Relaxed structures from a DFT study of anatase TiO2; (001) film clamped to the lattice of SrVO3

They can include metastable forms, forms that only their symmetry keeps from distorting, and reference structures, such as a clean host or a free molecule. Many lattices were held, and may come from another functional. Learned potentials proposed many of the starting structures, and made any amorphous part.

A crystal, started in the perovskite structure (SrVO3), loosely relaxed in PBEsol with the lattice free:
{"group": "Pm-3m", "cell": {"a": 3.811}, "sites": [["O", "3c", 0, 0.5, 0.5], ["Sr", "1a", 0, 0, 0], ["V", "1b", 0.5, 0.5, 0.5]]}

A crystal, started in the perovskite structure (SrVO3), loosely relaxed in LDA with the lattice free:
{"group": "Pm-3m", "cell": {"a": 3.776}, "sites": [["O", "3c", 0, 0.5, 0.5], ["Sr", "1a", 0, 0, 0], ["V", "1b", 0.5, 0.5, 0.5]]}

A crystal, started in the anatase structure (TiO2), relaxed in LDA while clamped as a (001) film:
{"group": "I4_1/amd", "origin": 2, "cell": {"a": 3.776, "c": 9.332}, "sites": [["O", "8e", 0, 0.25, 0.1652], ["Ti", "4b", 0, 0.25, 0.375]]}
